Relaxed point defects in Li2GaInSi2Te2Se6 (P1)

Each is one defect in a periodic cell, named by the atoms that it adds and removes. Nearby atoms may have rearranged, and its site needn't be the most stable one. Unless it was free, the lattice is the bulk crystal's, which may come from another functional.

One In vacancy (Ga4In3Li8Se24Si8Te8, charge -2, atomic moments summing to 0.6 μB), loosely relaxed in r2SCAN+rVV10:
55
Lattice="0.1897 12.0468 0.0046 12.3677 0.0005 -0.0001 -5.7364 5.9609 -10.1345" pbc="T T T"
Li 6.635 5.935 -10.053
Ga 3.776 9.146 -9.966
Ga -2.459 9.15 -10.049
Ga -2.399 15.208 -9.994
Ga 3.828 15.156 -10.039
Se -0.918 10.543 -8.764
Te -4.1 7.684 -8.659
Se 5.314 10.533 -8.74
Te 2.088 13.685 -8.734
Se -0.885 16.612 -8.676
Se 5.226 16.564 -8.656
Te 2.11 7.646 -8.59
Te -4.088 13.797 -8.602
Si 0.45 9.198 -7.519
Si 0.525 15.218 -7.522
Si 6.613 9.165 -7.415
Si 6.594 15.235 -7.357
Se 5.175 13.649 -6.493
Se 1.797 4.504 -6.401
Se -0.979 7.827 -6.4
Se 1.885 10.592 -6.424
Se 8.137 10.611 -6.447
Se -0.914 13.829 -6.43
Se 5.469 7.763 -6.207
Se 7.4 4.558 -5.931
Li 3.485 8.92 -5.291
Li 9.39 3.142 -5.157
Li 3.412 3.013 -5.028
Li 9.365 8.876 -4.988
In 6.693 12.178 -4.967
In 0.408 6.173 -4.932
In 0.476 12.207 -4.941
Te 5.074 4.751 -3.596
Se 7.987 7.341 -3.552
Se 2.019 7.672 -3.54
Te -1.262 10.622 -3.491
Te 4.914 10.623 -3.503
Se 2.052 13.675 -3.474
Se 8.26 13.655 -3.484
Te -1.278 4.607 -3.418
Si 9.441 6.242 -2.356
Si 3.44 6.263 -2.421
Si 9.583 12.221 -2.307
Si 3.427 12.25 -2.333
Se 2.062 4.762 -1.323
Se 8.21 10.712 -1.262
Se 4.645 1.638 -1.236
Se 8.198 4.649 -1.204
Se 10.884 7.604 -1.166
Se 4.703 7.696 -1.151
Se 2.041 10.795 -1.221
Se 10.794 1.547 -1.142
Li 6.314 5.98 -0.189
Li 0.178 6.027 -0.076
Li 6.228 0.014 -0.026

One interstitial Se atom (Ga4In4Li8Se25Si8Te8, charge -2), loosely relaxed in r2SCAN+rVV10:
57
Lattice="0.1897 12.0468 0.0046 12.3677 0.0005 -0.0001 -5.7364 5.9609 -10.1345" pbc="T T T"
Ga 3.877 15.21 -10.073
Li 6.721 11.876 -9.979
Ga -2.677 9.052 -9.934
Li 0.494 11.953 -9.908
Ga -2.188 15.122 -9.91
Te -4.431 7.433 -8.911
Te 1.928 7.614 -8.768
Se 5.033 10.35 -8.811
Se 5.425 16.582 -8.799
Se -1.152 10.465 -8.625
Te -3.939 13.658 -8.612
Te 2.24 13.746 -8.642
Se -0.732 16.576 -8.635
Si 6.342 8.896 -7.646
Si 0.356 9.13 -7.528
Si 6.777 15.219 -7.538
Si 0.702 15.28 -7.403
Se 1.85 10.545 -6.561
Se 4.956 7.499 -6.465
Se 7.695 10.219 -6.507
Se 5.327 13.789 -6.528
Se -1.058 7.756 -6.394
Se 8.003 4.455 -6.301
Se 1.935 4.655 -6.322
Se -0.694 13.957 -6.224
Li 3.363 9.024 -5.089
Li 3.563 14.986 -5.064
In 0.378 6.191 -4.878
In 6.575 6.171 -4.918
Li -2.613 9.384 -4.945
In 6.812 12.366 -4.905
In 0.486 12.016 -4.818
Se 9.464 12.09 -4.768
Li 9.318 14.748 -4.717
Te -1.438 4.616 -3.48
Se 8.192 7.696 -3.54
Te 5.023 10.681 -3.529
Se 2.134 13.573 -3.471
Te 4.872 4.578 -3.382
Se 1.953 7.628 -3.365
Te -0.62 10.25 -3.07
Se 7.331 1.927 -2.803
Si 9.196 12.43 -2.522
Si 9.463 6.265 -2.303
Si 3.48 12.191 -2.272
Si 3.317 6.173 -2.245
Se 10.612 1.554 -1.408
Se 8.243 10.665 -1.353
Se 1.883 4.703 -1.208
Se 8.032 4.887 -1.19
Se 2.241 10.627 -1.151
Se 4.785 7.548 -1.131
Se 10.914 7.554 -1.104
Se 4.507 1.588 -1.017
Li 0.023 11.763 -0.61
Li 6.407 11.957 -0.189
Ga 9.285 3.112 -0.083

One interstitial Se atom (Ga4In4Li8Se25Si8Te8, charge -1, atomic moments summing to 0.6 μB), relaxed in r2SCAN+rVV10:
57
Lattice="0.1897 12.0468 0.0046 12.3677 0.0005 -0.0001 -5.7364 5.9609 -10.1345" pbc="T T T"
Ga 3.577 9.129 -10.113
Li 6.716 11.906 -10.067
Ga -2.621 9.075 -9.966
Li 0.475 11.963 -9.981
Ga 3.837 15.23 -10
Ga -2.276 15.103 -9.94
Te -4.376 7.483 -8.887
Te 1.942 7.614 -8.761
Se 5.082 10.428 -8.764
Se 5.397 16.591 -8.744
Se -1.121 10.489 -8.646
Te -3.985 13.634 -8.623
Te 2.187 13.728 -8.639
Se -0.862 16.542 -8.596
Si 6.415 8.97 -7.638
Si 0.365 9.135 -7.549
Si 6.757 15.201 -7.521
Si 0.609 15.236 -7.42
Se 1.907 10.517 -6.596
Se 5.038 7.569 -6.468
Se -1.056 7.736 -6.45
Se 7.825 10.299 -6.533
Se 5.33 13.753 -6.508
Se 8.011 4.437 -6.314
Se 1.856 4.599 -6.35
Se -0.753 13.851 -6.257
Li 3.381 9 -5.106
Li 3.572 14.997 -5.103
Li -2.674 9.182 -4.989
In 0.359 6.182 -4.909
In 6.601 6.16 -4.935
In 0.622 12.049 -4.895
In 6.826 12.257 -4.932
Li 9.468 14.727 -4.798
Se 9.627 11.876 -4.459
Te -1.422 4.634 -3.454
Se 8.153 7.699 -3.496
Te 5.011 10.652 -3.514
Se 2.143 13.616 -3.47
Te 4.854 4.608 -3.422
Se 1.948 7.625 -3.423
Te -0.579 10.257 -3.171
Se 7.353 2.006 -3.02
Si 9.087 12.531 -2.359
Si 3.303 6.187 -2.27
Si 9.457 6.271 -2.288
Si 3.482 12.205 -2.293
Se 10.588 1.595 -1.332
Se 8.183 10.712 -1.257
Se 1.895 4.698 -1.235
Se 8.044 4.856 -1.184
Se 4.748 7.579 -1.159
Se 2.183 10.663 -1.189
Se 10.875 7.604 -1.092
Se 4.547 1.569 -1.039
Li 0.01 11.823 -0.517
Li 6.316 11.9 -0.047

One interstitial Te atom (Ga4In4Li8Se24Si8Te9, charge -2), loosely relaxed in r2SCAN+rVV10:
57
Lattice="0.1897 12.0468 0.0046 12.3677 0.0005 -0.0001 -5.7364 5.9609 -10.1345" pbc="T T T"
Ga -2.503 15.091 -10.117
Li 6.544 5.964 -9.953
Ga 3.907 9.2 -9.851
Ga 3.528 15.162 -9.915
Li 0.447 5.89 -9.801
Se -0.966 10.538 -8.768
Se 5.476 10.717 -8.822
Te -4.22 13.67 -8.752
Te -4.073 7.745 -8.709
Te 1.885 13.582 -8.665
Se -1.097 16.434 -8.654
Se 5.094 16.544 -8.638
Te 2.161 7.725 -8.527
Si 0.407 9.22 -7.506
Si 6.88 9.436 -7.544
Si 0.229 15.028 -7.458
Si 6.557 15.185 -7.513
Se -1.062 7.764 -6.557
Se 7.789 4.567 -6.471
Se 5.512 8.155 -6.352
Se 8.292 10.806 -6.369
Se 1.452 4.33 -6.335
Se 1.801 10.567 -6.315
Se -1.157 13.606 -6.337
Se 5.166 13.845 -6.316
Li 9.298 3.008 -5.066
Li 3.163 8.758 -5.079
Li 9.54 8.977 -5.044
In 0.291 6.236 -4.909
Se 3.555 6.194 -4.924
In 6.615 12.18 -4.9
Li 3.528 3.428 -4.777
In 6.308 5.995 -4.803
In 0.425 12.201 -4.807
Te -1.485 4.624 -3.46
Se 8.029 7.553 -3.482
Te 4.794 10.58 -3.549
Se 2.103 13.681 -3.463
Se 8.128 13.671 -3.357
Te -1.306 10.63 -3.3
Te 1.346 7.859 -2.969
Te 5.407 4.303 -2.729
Si 3.424 6.107 -2.597
Si 3.38 12.203 -2.28
Si 9.396 6.225 -2.25
Si 9.49 12.25 -2.199
Se 2.046 4.648 -1.415
Se 4.62 7.632 -1.295
Se 8.042 10.781 -1.167
Se 4.656 1.402 -1.074
Se 10.78 1.568 -1.102
Se 10.653 7.71 -1.073
Se 1.947 10.851 -1.127
Se 8.244 4.703 -0.995
Li 0.212 6.153 -0.524
Li 6.14 5.896 -0.285
Ga 3.337 3.157 -0.012

One interstitial Te atom (Ga4In4Li8Se24Si8Te9, charge -1, atomic moments summing to 0.6 μB), loosely relaxed in r2SCAN+rVV10:
57
Lattice="0.1897 12.0468 0.0046 12.3677 0.0005 -0.0001 -5.7364 5.9609 -10.1345" pbc="T T T"
Ga -2.499 15.175 -10.065
Li 0.428 5.915 -10.019
Ga -2.446 9.216 -9.992
Li 6.515 5.989 -9.945
Ga 3.79 9.122 -9.902
Ga 3.614 15.144 -9.936
Te 1.887 13.55 -8.826
Se -0.919 10.604 -8.735
Te -4.164 13.66 -8.746
Se -1.022 16.491 -8.713
Te 2.086 7.65 -8.581
Te -4.111 7.738 -8.635
Se 5.226 10.559 -8.58
Se 5.133 16.54 -8.624
Si 0.302 15.03 -7.586
Si 0.435 9.217 -7.512
Si 6.621 15.181 -7.532
Si 6.699 9.254 -7.409
Se 7.972 4.516 -6.581
Se 1.526 4.312 -6.488
Se -1.014 7.763 -6.544
Se -1.081 13.631 -6.426
Se 5.199 13.788 -6.434
Se 5.337 7.845 -6.276
Se 1.881 10.529 -6.335
Se 8.123 10.661 -6.315
Li 9.426 3.007 -5.077
Li -2.745 8.98 -5.075
Li 3.411 3.221 -4.95
In 6.676 6.037 -4.876
In 0.475 6.264 -4.949
Li 3.248 8.763 -4.942
In 0.49 12.224 -4.905
In 6.608 12.236 -4.883
Se 3.319 5.934 -4.441
Te -1.31 4.651 -3.495
Se 2.045 13.754 -3.462
Se 8.188 7.608 -3.441
Te -1.3 10.698 -3.41
Te 4.817 10.679 -3.447
Se 8.162 13.706 -3.385
Te 5.468 4.248 -3.166
Te 1.187 8.224 -3.016
Si 9.519 6.188 -2.265
Si 2.861 6.52 -2.305
Si 3.363 12.332 -2.261
Si 9.527 12.272 -2.24
Se 4.54 7.651 -1.274
Se 8.226 4.645 -1.161
Se 1.914 4.704 -1.249
Se 8.133 10.755 -1.216
Se 4.611 1.611 -1.086
Se 10.798 1.594 -1.129
Se 1.972 10.963 -1.075
Se 10.753 7.593 -0.979
Li 6.115 5.844 -0.443
Li 12.405 5.908 -0.056

One interstitial Li atom (Ga4In4Li9Se24Si8Te8, charge +1), relaxed in r2SCAN+rVV10:
57
Lattice="0.1897 12.0468 0.0046 12.3677 0.0005 -0.0001 -5.7364 5.9609 -10.1345" pbc="T T T"
Li 0.54 11.978 -10.066
Ga 3.645 9.187 -9.99
Ga 3.821 15.206 -9.999
Te -4.287 7.678 -8.982
Te -3.989 13.695 -8.761
Se -0.797 16.531 -8.841
Se -1.058 10.507 -8.715
Se 5.175 10.562 -8.685
Se 5.36 16.624 -8.74
Te 2.01 7.65 -8.64
Te 2.176 13.708 -8.623
Si 6.604 9.17 -7.575
Si 6.782 15.233 -7.616
Li -2.572 6.05 -7.531
Si 0.364 9.175 -7.537
Si 0.547 15.222 -7.493
Se 5.225 7.715 -6.51
Se 8.125 10.494 -6.519
Se -0.921 13.823 -6.466
Se 5.375 13.81 -6.545
Se 8.018 4.495 -6.354
Se 1.766 4.579 -6.404
Se 1.805 10.545 -6.439
Se -1.039 7.802 -6.318
Li 3.401 8.976 -5.21
Li 3.528 14.999 -5.207
In 6.725 12.156 -5.068
Li 9.575 9.086 -4.965
In 0.482 12.232 -4.959
Li 9.714 14.984 -5.001
In 0.407 6.165 -4.856
In 6.592 6.182 -4.931
Te 4.967 10.627 -3.585
Te 4.849 4.59 -3.523
Se 2 7.669 -3.492
Se 8.177 13.635 -3.502
Se 2.095 13.678 -3.529
Te -1.351 4.63 -3.393
Se 8.122 7.651 -3.449
Te -1.197 10.703 -3.379
Si 3.357 6.224 -2.366
Si 3.464 12.24 -2.411
Si 9.457 6.237 -2.261
Si 9.531 12.262 -2.301
Se 4.652 1.603 -1.256
Se 1.964 4.748 -1.311
Se 2.121 10.732 -1.325
Se 8.204 10.715 -1.251
Se 10.693 1.649 -1.17
Se 8.065 4.742 -1.217
Se 4.792 7.608 -1.249
Se 10.87 7.641 -1.152
Li 0.093 11.895 -0.35
Li 0.093 5.979 -0.056
Li 6.443 12.081 -0.105
Ga 3.281 3.183 -0.019
Ga 3.414 9.167 -0.012

One interstitial Ga atom (Ga5In4Li8Se24Si8Te8, charge +3), loosely relaxed in r2SCAN+rVV10:
57
Lattice="0.1897 12.0468 0.0046 12.3677 0.0005 -0.0001 -5.7364 5.9609 -10.1345" pbc="T T T"
Ga 3.893 15.106 -10.084
Li 6.615 6.036 -9.99
Li 6.737 12.058 -9.997
Ga 3.757 9.219 -9.936
Ga -2.526 9.313 -9.914
Ga -2.478 15.292 -9.9
Te 2.011 7.645 -8.837
Te 2.085 13.777 -8.822
Se 5.206 16.62 -8.725
Se -0.875 16.732 -8.697
Se -0.961 10.627 -8.643
Te -4.176 7.792 -8.546
Se 5.247 10.607 -8.534
Te -4.074 13.752 -8.491
Si 0.475 9.191 -7.585
Si 0.602 15.355 -7.558
Si 6.579 15.267 -7.492
Si 6.547 9.211 -7.3
Li -2.536 6.172 -6.964
Se 2.021 10.571 -6.597
Se -0.84 13.895 -6.564
Se 1.9 4.636 -6.473
Se 5.116 13.896 -6.402
Se 7.76 4.574 -6.261
Se 5.039 7.834 -6.334
Se -0.886 8.04 -6.175
Se 7.974 10.634 -6.009
In 0.657 12.271 -5.25
Li -2.68 15.038 -5.163
Li 3.264 3.138 -4.88
In 0.521 6.216 -4.942
Li 3.348 9.151 -4.939
In 6.324 6.222 -4.822
In 6.478 12.497 -4.743
Se 8.636 7.332 -4
Ga 8.858 9.7 -3.894
Te -1.154 4.534 -3.501
Te -1.145 10.803 -3.528
Se 1.955 7.7 -3.391
Se 1.88 13.683 -3.448
Se 8.257 13.857 -3.396
Te 4.886 10.784 -3.281
Te 4.894 4.688 -3.107
Si 9.786 6.15 -2.278
Si 9.679 12.445 -2.342
Si 3.22 12.325 -2.205
Si 3.243 6.331 -2.136
Se 8.312 10.667 -1.553
Se 11.084 7.719 -1.271
Se 8.279 4.863 -1.19
Se 4.411 1.71 -1.105
Se 10.852 1.68 -1.097
Se 1.85 4.813 -1.129
Se 1.884 10.807 -1.125
Se 4.618 7.766 -1.024
Li 6.255 11.989 -0.377
Li 6.213 6.003 -0.131

One interstitial Ga atom (Ga5In4Li8Se24Si8Te8, charge +1), relaxed in r2SCAN+rVV10:
57
Lattice="0.1897 12.0468 0.0046 12.3677 0.0005 -0.0001 -5.7364 5.9609 -10.1345" pbc="T T T"
Ga 3.729 15.216 -10.052
Ga -2.42 9.206 -9.997
Ga 3.719 9.169 -10.016
Ga -2.499 15.208 -10.006
Te -4.18 7.681 -8.744
Se 5.213 10.535 -8.684
Se -0.981 10.649 -8.676
Te 2.027 13.766 -8.73
Se -0.955 16.633 -8.698
Se 5.196 16.572 -8.678
Te 2.039 7.728 -8.649
Te -4.115 13.683 -8.647
Si 6.597 9.191 -7.469
Si 0.557 9.394 -7.536
Si 6.495 15.093 -7.541
Si 0.477 15.267 -7.48
Ga -2.611 6.059 -6.699
Se 2.002 10.765 -6.454
Se 5.098 13.646 -6.498
Se 1.755 4.594 -6.419
Se 5.166 7.757 -6.441
Se 8.052 10.556 -6.385
Se -0.941 13.847 -6.422
Se 7.682 4.311 -6.233
Se -0.803 8.089 -6.246
Li 3.284 3.005 -5.067
Li 3.373 9.056 -5.101
Li 9.477 2.948 -5.001
Li 9.541 9.087 -4.984
In 0.44 6.22 -4.874
In 6.489 6.2 -4.855
In 6.614 12.206 -4.939
In 0.497 12.258 -4.929
Se 8.119 7.646 -3.455
Se 8.157 13.692 -3.457
Te 4.806 4.647 -3.353
Te -1.321 4.651 -3.425
Se 1.947 7.7 -3.404
Te -1.249 10.717 -3.432
Te 4.904 10.666 -3.406
Se 2.008 13.732 -3.413
Si 9.479 6.24 -2.279
Si 3.364 12.289 -2.286
Si 9.538 12.292 -2.307
Si 3.269 6.267 -2.233
Se 8.165 10.783 -1.267
Se 4.595 1.631 -1.153
Se 10.763 1.645 -1.192
Se 1.919 4.743 -1.173
Se 8.123 4.739 -1.216
Se 10.848 7.669 -1.154
Se 1.974 10.795 -1.229
Se 4.648 7.696 -1.112
Li 6.244 6.029 -0.094
Li 6.19 0.048 -0.01
Li 12.422 6.016 -0.023
Li 12.451 11.997 -0.042

One interstitial Ga atom (Ga5In4Li8Se24Si8Te8, charge +2, atomic moments summing to 0.7 μB), relaxed in r2SCAN+rVV10:
57
Lattice="0.1897 12.0468 0.0046 12.3677 0.0005 -0.0001 -5.7364 5.9609 -10.1345" pbc="T T T"
Ga -2.441 9.214 -10.098
Li 0.487 11.993 -10.096
Li 6.702 11.997 -10.075
Ga -2.455 15.17 -10.065
Ga 3.656 9.193 -9.961
Ga 3.789 15.228 -9.974
Te -4.283 7.686 -8.913
Se -0.878 16.608 -8.774
Se -1.079 10.589 -8.652
Te 2 7.686 -8.607
Se 5.186 10.547 -8.631
Te -4.039 13.718 -8.614
Te 2.077 13.767 -8.649
Se 5.265 16.637 -8.641
Si 6.573 9.187 -7.45
Si 0.414 9.282 -7.531
Si 6.639 15.208 -7.529
Si 0.521 15.269 -7.423
Ga -2.651 6.103 -7.299
Se 1.76 4.624 -6.373
Se 5.18 7.72 -6.435
Se 8.085 10.519 -6.415
Se 1.848 10.632 -6.413
Se 5.253 13.779 -6.449
Se -0.941 13.86 -6.422
Se 7.872 4.476 -6.217
Se -0.991 7.918 -6.247
Li 3.301 3.009 -5.082
Li 3.361 9.013 -5.121
In 6.663 12.176 -4.951
Li 9.668 14.964 -4.979
Li 9.53 9.115 -4.875
In 0.474 12.267 -4.915
In 0.397 6.174 -4.799
In 6.523 6.26 -4.779
Te 4.923 10.641 -3.46
Te 4.813 4.641 -3.386
Te -1.414 4.665 -3.406
Se 1.927 7.711 -3.416
Te -1.212 10.731 -3.358
Se 2.032 13.721 -3.439
Se 8.147 13.675 -3.435
Se 8.09 7.708 -3.34
Si 3.27 6.267 -2.276
Si 3.402 12.275 -2.338
Si 9.533 12.296 -2.269
Si 9.449 6.268 -2.204
Se 4.606 1.633 -1.192
Se 10.716 1.685 -1.152
Se 1.889 4.769 -1.22
Se 8.072 4.767 -1.158
Se 2.032 10.787 -1.244
Se 8.198 10.764 -1.211
Se 4.683 7.662 -1.147
Se 10.868 7.67 -1.1
Li 12.369 11.891 -0.241
Li 6.233 0.079 -0.082

One interstitial Si atom (Ga4In4Li8Se24Si9Te8, charge +4), relaxed in r2SCAN+rVV10:
57
Lattice="0.1897 12.0468 0.0046 12.3677 0.0005 -0.0001 -5.7364 5.9609 -10.1345" pbc="T T T"
Ga 3.677 9.252 -9.984
Li 0.474 12.123 -9.965
Ga -2.308 15.177 -9.99
Li 0.617 5.869 -9.835
Ga -2.245 9.212 -9.764
Se 5.221 16.679 -8.952
Se 5.196 10.727 -8.821
Te 2.219 13.765 -8.765
Te -4.09 13.777 -8.693
Te -4.197 7.608 -8.6
Te 2.167 7.749 -8.547
Se -0.929 16.565 -8.532
Se -0.875 10.63 -8.444
Si 6.567 9.378 -7.652
Si 6.533 15.289 -7.746
Si 0.635 15.213 -7.499
Si 0.571 9.248 -7.315
Se 8.092 10.668 -6.59
Se 5.157 13.867 -6.621
Se 1.864 4.604 -6.45
Se 5.356 7.774 -6.493
Se -0.715 13.724 -6.445
Se -0.902 7.83 -6.332
Li -2.441 3.659 -6.192
Se 2.059 10.555 -6.198
Se 7.511 4.493 -6.105
Si 7.388 6.754 -6.137
In 6.58 12.251 -5.207
Li 3.307 3.037 -5.101
Li -2.619 9.278 -5.127
In 0.433 6.117 -4.894
In 0.692 12.285 -4.816
Li 3.351 8.885 -4.73
Se 8.075 7.57 -4.072
Te 4.755 5.077 -3.894
Se 8.309 13.753 -3.825
Te -1.446 4.485 -3.674
Te 5.088 10.712 -3.482
Te -1.186 10.844 -3.358
Se 2.187 13.805 -3.32
Se 1.817 7.506 -3.18
Si 9.417 6.193 -2.706
In 6.359 3.244 -2.548
Si 3.567 12.307 -2.344
Si 9.529 12.388 -2.318
Si 3.302 6.139 -2.127
Se 10.673 7.659 -1.519
Se 8.098 10.87 -1.389
Se 10.695 1.796 -1.228
Se 8.023 4.89 -1.22
Se 4.733 7.643 -1.159
Se 2.248 10.878 -1.183
Se 4.824 1.616 -0.976
Se 2.029 4.585 -1.01
Li 0.035 11.886 -0.527
Li 0.089 6.17 -0.296
Ga 9.451 9.296 -0.122

One interstitial Si atom (Ga4In4Li8Se24Si9Te8, charge +3, atomic moments summing to 0.6 μB), relaxed in r2SCAN+rVV10:
57
Lattice="0.1897 12.0468 0.0046 12.3677 0.0005 -0.0001 -5.7364 5.9609 -10.1345" pbc="T T T"
Li 0.486 12.139 -9.997
Ga -2.31 15.197 -10.038
Li 0.579 5.946 -9.899
Ga -2.359 9.223 -9.948
Ga 3.685 9.176 -9.895
Te -4.173 7.64 -8.88
Se 5.268 16.698 -8.858
Se 5.194 10.646 -8.709
Te -4.059 13.808 -8.693
Te 2.214 13.767 -8.713
Se -0.919 10.591 -8.611
Se -0.915 16.589 -8.589
Te 2.137 7.698 -8.456
Si 6.686 9.285 -7.675
Si 6.596 15.305 -7.654
Si 0.598 15.222 -7.498
Si 0.467 9.249 -7.372
Se 8.194 10.616 -6.605
Se 5.213 13.823 -6.607
Se -0.811 13.779 -6.454
Se 1.798 4.599 -6.404
Se 5.54 7.723 -6.433
Li -2.396 3.856 -6.259
Se -1.005 7.853 -6.348
Se 1.936 10.602 -6.282
Se 7.54 4.441 -5.979
Si 7.63 6.778 -5.98
In 6.654 12.179 -5.229
Li 3.501 15.059 -5.142
Li 3.416 8.888 -5.031
Li 9.592 9.138 -4.962
In 0.384 6.194 -4.891
In 0.588 12.301 -4.849
Te 4.741 5.074 -3.939
Se 8.332 13.706 -3.804
Se 7.905 7.502 -3.713
Te -1.471 4.56 -3.632
Te 5.07 10.662 -3.564
Se 1.901 7.632 -3.352
Te -1.216 10.81 -3.353
Se 2.173 13.78 -3.397
In 6.395 3.281 -2.604
Si 9.41 6.226 -2.541
Si 3.57 12.286 -2.431
Si 9.518 12.349 -2.279
Si 3.284 6.218 -2.225
Se 10.741 7.636 -1.358
Se 8.114 10.832 -1.313
Se 2.242 10.87 -1.254
Se 10.687 1.765 -1.203
Se 4.737 7.664 -1.197
Se 4.807 1.637 -1.097
Se 1.968 4.703 -1.144
Se 8.045 4.824 -1.119
Li 0.093 11.948 -0.429
Li 0.07 6.125 -0.106
Ga 9.507 9.302 -0.018

One interstitial In atom (Ga4In5Li8Se24Si8Te8, charge +3), relaxed in r2SCAN+rVV10:
57
Lattice="0.1897 12.0468 0.0046 12.3677 0.0005 -0.0001 -5.7364 5.9609 -10.1345" pbc="T T T"
Li 0.547 12.017 -9.99
Ga 3.644 9.22 -9.948
Ga 3.846 15.244 -9.936
Te -4.335 7.745 -9.196
Se -0.722 16.521 -8.893
Se -1.088 10.532 -8.684
Se 5.243 10.564 -8.673
Te -3.911 13.689 -8.742
Se 5.412 16.677 -8.712
Te 2.049 7.661 -8.564
Te 2.199 13.755 -8.547
In -2.61 6.111 -7.68
Si 6.846 15.255 -7.669
Si 0.357 9.193 -7.564
Si 6.647 9.202 -7.525
Si 0.602 15.245 -7.373
Se 5.296 7.69 -6.535
Se 8.201 10.504 -6.519
Se 5.489 13.886 -6.502
Se 1.794 4.655 -6.355
Se 1.728 10.521 -6.366
Se -0.917 13.866 -6.421
Se 8.108 4.535 -6.283
Se -1.06 7.775 -6.244
Li 3.428 8.955 -5.275
Li 3.551 15.01 -5.236
In 6.78 12.144 -5.051
Li 9.602 2.931 -4.878
Li 9.575 9.143 -4.87
In 0.483 12.283 -4.89
In 6.632 6.273 -4.84
In 0.442 6.134 -4.71
Te 4.886 4.612 -3.552
Te 4.983 10.627 -3.623
Se 2.036 7.734 -3.477
Se 8.176 13.639 -3.463
Se 2.132 13.723 -3.506
Se 8.156 7.708 -3.366
Te -1.337 4.642 -3.275
Te -1.157 10.73 -3.304
Si 3.408 6.261 -2.396
Si 3.531 12.274 -2.446
Si 9.528 12.276 -2.252
Si 9.469 6.271 -2.176
Se 4.743 1.639 -1.306
Se 2.011 4.796 -1.33
Se 4.861 7.635 -1.279
Se 2.202 10.822 -1.26
Se 8.058 4.777 -1.156
Se 8.213 10.717 -1.207
Se 10.686 1.671 -1.12
Se 10.886 7.676 -1.078
Li -0.056 11.694 -0.589
Li 6.334 0.126 -0.106
Ga 3.394 3.246 -0.124
Li 0.128 6.006 -0.052
Ga 3.416 9.127 -0.088

One interstitial In atom (Ga4In5Li8Se24Si8Te8, charge +1), relaxed in r2SCAN+rVV10:
57
Lattice="0.1897 12.0468 0.0046 12.3677 0.0005 -0.0001 -5.7364 5.9609 -10.1345" pbc="T T T"
Ga 3.72 15.214 -10.056
Ga -2.392 9.197 -10.007
Ga 3.717 9.178 -10.037
Ga -2.485 15.178 -10.033
Te -4.216 7.697 -8.825
Se -0.902 16.58 -8.774
Se -0.962 10.642 -8.675
Se 5.207 10.553 -8.713
Te -4.118 13.671 -8.67
Te 2.049 13.737 -8.732
Se 5.192 16.561 -8.674
Te 2.057 7.74 -8.65
Si 6.467 15.047 -7.555
Si 6.603 9.205 -7.516
Si 0.598 9.416 -7.529
Si 0.489 15.237 -7.5
In -2.633 6.007 -6.666
Se 5.173 7.764 -6.483
Se 2.042 10.792 -6.455
Se 5.069 13.573 -6.55
Se 1.754 4.579 -6.439
Se 8.061 10.551 -6.418
Se -0.937 13.835 -6.427
Se -0.741 8.148 -6.2
Se 7.581 4.191 -6.127
Li 3.384 9.054 -5.111
Li 3.489 15.023 -5.104
Li 9.529 2.941 -4.963
Li 9.575 9.119 -4.999
In 6.62 12.195 -4.966
In 0.455 6.205 -4.875
In 6.46 6.221 -4.867
In 0.511 12.256 -4.923
Se 8.14 7.637 -3.486
Se 8.167 13.674 -3.476
Te -1.27 4.64 -3.358
Te 4.796 4.643 -3.382
Se 1.961 7.691 -3.412
Te -1.23 10.713 -3.416
Te 4.922 10.654 -3.414
Se 2.035 13.73 -3.418
Si 9.483 6.236 -2.283
Si 3.392 12.285 -2.293
Si 9.534 12.281 -2.31
Si 3.278 6.255 -2.244
Se 8.158 10.775 -1.272
Se 4.626 1.63 -1.166
Se 10.755 1.639 -1.2
Se 1.942 4.735 -1.172
Se 8.112 4.733 -1.246
Se 10.842 7.678 -1.164
Se 2 10.792 -1.236
Se 4.666 7.677 -1.131
Li 0.054 6.008 -0.073
Li 6.253 6.02 -0.098
Li 12.424 11.945 -0.095
Li 6.221 0.06 -0.012

One interstitial In atom (Ga4In5Li8Se24Si8Te8, charge +2, atomic moments summing to 0.6 μB), loosely relaxed in r2SCAN+rVV10:
57
Lattice="0.1897 12.0468 0.0046 12.3677 0.0005 -0.0001 -5.7364 5.9609 -10.1345" pbc="T T T"
Ga -2.45 9.21 -10.063
Li 6.704 12.005 -10.086
Ga 3.679 9.199 -10.012
Ga -2.453 15.157 -10.048
Ga 3.804 15.191 -10.038
Te -4.307 7.71 -8.888
Se -0.806 16.561 -8.814
Te 2.013 7.706 -8.654
Se 5.167 10.568 -8.662
Te 2.122 13.709 -8.707
Se 5.251 16.599 -8.679
Se -1.056 10.597 -8.648
Te -4.043 13.704 -8.592
Si 6.545 9.209 -7.47
Si 0.479 9.321 -7.541
Si 0.581 15.222 -7.481
Si 6.576 15.155 -7.535
In -2.618 6.042 -7.11
Se 5.143 7.734 -6.462
Se 5.188 13.702 -6.486
Se -0.881 13.833 -6.454
Se 1.826 4.583 -6.428
Se 8.056 10.531 -6.42
Se 1.932 10.672 -6.444
Se -0.846 8.019 -6.158
Se 7.726 4.359 -6.121
Li 3.372 9.035 -5.094
Li 3.509 15.027 -5.066
Li 9.651 14.849 -5.048
Li 9.54 9.152 -4.915
In 0.518 12.248 -4.922
In 6.637 12.176 -4.942
In 0.501 6.142 -4.836
In 6.46 6.284 -4.782
Te -1.46 4.678 -3.587
Te 4.804 4.634 -3.358
Se 1.948 7.687 -3.396
Se 8.087 7.725 -3.396
Te 4.927 10.636 -3.415
Te -1.208 10.734 -3.384
Se 2.034 13.72 -3.422
Se 8.142 13.67 -3.436
Si 9.458 6.272 -2.291
Si 3.393 12.271 -2.312
Si 9.549 12.298 -2.286
Si 3.273 6.249 -2.237
Se 4.594 1.63 -1.164
Se 10.744 1.693 -1.191
Se 1.879 4.754 -1.202
Se 8.104 4.758 -1.237
Se 10.896 7.651 -1.186
Se 2.027 10.779 -1.218
Se 8.218 10.757 -1.239
Se 4.686 7.649 -1.122
Li 12.384 11.92 -0.208
Li 6.256 0.079 -0.105
Li 6.245 5.99 -0.01
